Relaxed surfaces of Cs2AlO3 (C2)

Miller indices refer to the conventional cell with roughly a = 22.4 Å, b = 5.8 Å, c = 8.0 Å, beta = 100.5°. A slab's termination, or an adsorbate's site, needn't be the most stable one. Unless it was free, the lattice is the bulk crystal's, which may come from another functional.

A (100) slab (4 Al, 8 Cs and 12 O atoms), relaxed in r2SCAN with the first 9 atoms held:
24
Lattice="5.7731 0 0 0 8.1077 0 0 0 25.3752" pbc="T T F"
Cs 2.961 6.663 10.924
Cs 2.829 2.156 13.021
Cs 0.001 5.151 12.971
O 5.73 2.163 13.91
O 2.866 5.152 13.906
O 1.421 7.718 14.143
O 4.287 7.721 14.108
Al 5.735 0.483 14.544
Al 2.861 6.823 14.563
Cs 0.057 7.207 8.235
Cs 2.823 3.495 8.416
O 3.653 0.685 9.046
O 5.177 4.715 9.344
O 0.679 5.145 9.989
O 2.769 1.274 10.094
Cs 5.668 2.152 10.594
Al 5.736 2.76 15.611
Al 2.858 4.544 15.608
O 4.295 3.65 16.026
O 1.41 3.654 16.005
O 5.733 1.079 16.242
O 2.863 6.222 16.252
Cs 2.848 1.165 17.165
Cs 5.746 6.143 17.162

A (401) slab (12 Al, 24 Cs and 36 O atoms), relaxed in r2SCAN with the first 26 atoms held:
72
Lattice="5.7731 0 0 2.8865 21.6679 0 0 0 28.496" pbc="T T F"
Al 2.861 11.966 12.043
Al 2.861 14.458 12.322
O 7.194 15.443 12.417
O 4.287 15.463 12.388
O 0.749 4.21 12.658
Cs 2.829 18.204 12.748
Cs 5.848 1.483 13.241
Al 5.735 15.989 13.207
O 5.285 4.278 13.482
O 2.866 13.068 13.459
O 5.73 17.758 13.517
Cs 5.722 7.082 13.765
Cs 5.774 20.807 14.232
Cs 5.774 12.593 14.264
Cs 2.836 4.65 14.731
O 2.398 7.454 15.014
O 5.73 15.642 14.979
O 2.866 20.331 15.037
Cs 2.961 10.249 15.255
Al 5.735 17.411 15.29
Cs 2.829 15.196 15.748
O 3.636 7.522 15.838
O 4.287 17.937 16.108
O 7.194 17.957 16.079
Al 2.861 18.942 16.174
Al 2.861 21.434 16.453
O 4.349 8.355 8.35
O 1.507 8.339 8.451
Cs 2.898 11.082 8.491
Al 2.943 7.43 8.621
O 2.751 19.235 8.739
Al 5.791 8.923 9.139
Cs 2.839 16.623 9.264
O 2.964 5.951 9.401
O 5.782 10.694 9.401
Cs 5.667 0.247 9.587
Cs 5.864 5.563 9.982
Cs 5.747 13.709 10.237
O 2.815 19.071 10.211
Cs 5.716 19.621 10.218
O 5.744 8.614 10.925
O 2.857 13.354 10.89
O 2.269 0.637 11.01
Cs 3.001 3.366 11.159
Al 5.752 10.39 11.175
O 3.558 0.653 11.756
Cs 2.834 8.248 11.843
O 4.295 10.976 11.934
O 7.199 10.975 11.953
O 4.312 0.756 16.543
O 1.408 0.756 16.562
Cs 5.72 3.484 16.653
O 6.445 11.078 16.74
Al 2.865 1.342 17.321
Cs 5.887 8.366 17.337
O 5.156 11.095 17.486
O 2.858 3.117 17.571
O 2.857 20.046 17.606
Cs 5.716 13.779 18.278
O 2.815 14.329 18.285
Cs 5.747 19.69 18.259
Cs 2.977 6.169 18.514
Cs 2.78 11.485 18.909
O 2.895 1.038 19.095
O 5.851 5.781 19.095
Cs 2.839 16.777 19.232
Al 2.904 2.809 19.357
O 2.751 14.165 19.757
Al 5.829 4.302 19.875
Cs 5.784 0.65 20.005
O 4.394 3.393 20.046
O 1.463 3.377 20.146

A (40-1) slab (12 Al, 24 Cs and 36 O atoms), relaxed in r2SCAN with the first 24 atoms held:
72
Lattice="5.7731 0 0 2.8865 17.6637 0 0 0 30.4142" pbc="T T F"
Cs 5.716 8.62 13.27
O 5.753 13.801 13.258
Al 5.748 12.086 13.79
Cs 5.722 0.638 13.899
Cs 5.848 4.5 13.884
O 2.398 1.938 13.992
O 2.844 9.182 13.96
Cs 2.887 14.386 13.987
O 3.636 2.733 14.219
O 4.307 11.65 14.677
O 7.173 11.67 14.707
Al 2.848 10.718 14.909
Al 2.848 8.267 15.505
O 1.4 7.315 15.708
O 4.307 7.335 15.737
O 3.636 16.252 16.196
Cs 2.887 4.599 16.427
O 8.171 17.047 16.422
Cs 2.836 0.683 16.515
O 2.844 9.803 16.455
Cs 5.848 14.485 16.53
Al 5.748 6.899 16.625
Cs 5.716 10.365 17.144
O 5.753 5.184 17.156
Cs 5.778 14.924 8.14
Cs 5.84 3.057 8.543
O 2.931 2.609 8.562
O 2.892 15.298 8.746
Al 2.903 0.982 8.898
Cs 5.644 6.887 8.932
Cs 5.675 10.655 9.041
O 1.461 0.137 9.208
O 4.323 0.119 9.236
O 3.5 8.755 9.445
O 2.02 8.941 9.443
Al 2.898 16.886 9.534
Al 2.883 14.529 10.355
O 4.344 13.627 10.643
O 7.186 13.645 10.653
O 6.242 4.847 11.021
O 2.897 16.149 11.175
Cs 2.855 10.911 11.415
Cs 3.084 3.451 11.474
O 5.257 5.862 11.498
Cs 2.656 7.059 11.512
Al 5.764 13.214 11.558
Cs 5.745 16.629 11.977
O 5.761 11.508 12.09
O 5.761 7.477 18.324
Cs 5.745 2.356 18.438
Al 5.764 5.771 18.856
Cs 2.656 11.926 18.902
O 5.257 13.123 18.917
Cs 3.084 15.534 18.94
Cs 2.855 8.074 18.999
O 2.897 2.836 19.239
O 6.242 14.138 19.393
O 1.413 5.34 19.761
O 4.344 5.358 19.772
Al 2.883 4.456 20.059
Al 2.898 2.099 20.88
O 2.02 10.044 20.971
O 3.5 10.23 20.969
O 1.436 1.202 21.178
O 4.347 1.184 21.207
Cs 5.675 8.33 21.374
Al 5.79 0.339 21.516
Cs 5.644 12.098 21.483
O 2.892 3.686 21.668
Cs 5.84 15.928 21.872
O 2.931 16.376 21.852
Cs 5.778 4.061 22.274

A (511) slab (16 Al, 32 Cs and 48 O atoms), relaxed in r2SCAN with the first 46 atoms held:
96
Lattice="9.953 0 0 -3.5595 17.1826 0 0 0 27.6347" pbc="T T F"
Al 3.368 9.332 11.462
O -1.511 11.565 11.506
O 4.739 8.18 11.6
O 1.811 8.551 11.593
O 3.631 0.88 11.846
Cs 1.294 2.505 12.029
Cs 7.148 6.222 12.017
Cs 1.804 15.806 12.15
Cs 5.552 12.538 12.155
O 4.381 17.023 12.23
O 9.048 0.833 12.277
Al 0.246 8.32 12.335
Al -1.616 9.998 12.272
Cs 3.067 5.82 12.419
Cs 6.663 2.387 12.562
Cs 1.404 12.064 12.618
Cs -2.635 15.845 12.551
O 6.778 9.8 13.032
O 3.864 10.159 12.989
O 0.151 6.738 13.067
Al 5.23 9.002 13.132
O 3.303 0.328 13.188
O -0.259 9.675 13.401
O 5.487 5.034 14.234
Al 0.019 5.729 14.484
O 5.094 7.962 14.528
O 1.391 4.577 14.622
O 8.416 4.948 14.615
O 6.676 14.46 14.868
Cs 3.8 2.619 15.039
Cs 4.339 16.085 15.051
Cs 2.204 8.935 15.177
Cs -1.545 12.203 15.172
Al 4.988 6.395 15.294
O 1.032 13.42 15.252
O 2.14 14.412 15.299
Cs -0.282 2.216 15.441
Al 6.85 4.717 15.357
Cs 8.009 8.46 15.64
Cs 3.969 12.241 15.573
Cs -0.245 15.966 15.584
O 0.515 6.556 16.011
O 6.755 3.135 16.09
O 3.429 6.197 16.054
Al 1.881 5.399 16.154
O 6.348 13.908 16.21
O 2.177 12.289 8.272
O 5.145 12.07 8.484
O -1.818 11.67 8.672
Cs 0.676 9.971 8.808
Al 6.695 12.586 8.754
Cs -0.701 15.919 8.811
Cs 4.767 5.802 8.904
O 1.873 15.366 8.918
Cs 8.76 2.495 9.041
O 1.445 3.471 9.29
Al 3.564 11.896 9.269
Al 1.813 13.69 9.317
O 7.452 4.914 9.406
Cs 6.423 9.214 9.415
Cs 4.129 2.169 9.523
Cs 4.563 15.746 9.543
Cs 0.175 6.03 9.573
O 6.466 3.917 9.926
O -2.679 13.763 9.877
O 2.417 4.373 9.969
O 3.525 10.319 10.028
Al -1.253 12.6 10.147
O 0.248 13.406 10.123
O 3.235 13.252 10.396
O -1.108 8.653 11.187
O 6.338 6.054 16.443
O 1.999 1.462 17.242
O 4.993 1.338 17.514
Al 6.498 2.136 17.474
O 1.718 4.391 17.572
O 2.831 10.371 17.58
O 7.931 0.986 17.752
O -1.193 10.799 17.825
Cs 1.108 12.588 17.963
Cs 5.064 8.748 18.096
Cs 8.79 5.558 18.217
O 7.74 9.79 18.238
Cs -2.915 16.193 18.224
Al 3.433 1.032 18.317
O 3.764 11.277 18.305
Al 1.678 2.828 18.36
Cs 6.43 12.283 18.617
O -0.179 16.537 18.703
Cs 4.558 4.772 18.826
Cs 0.519 8.965 18.785
Cs 2.426 15.989 18.77
Al 8.503 2.176 18.863
O 7.066 3.096 18.927
O 0.102 2.674 19.157
O 3.063 2.436 19.358
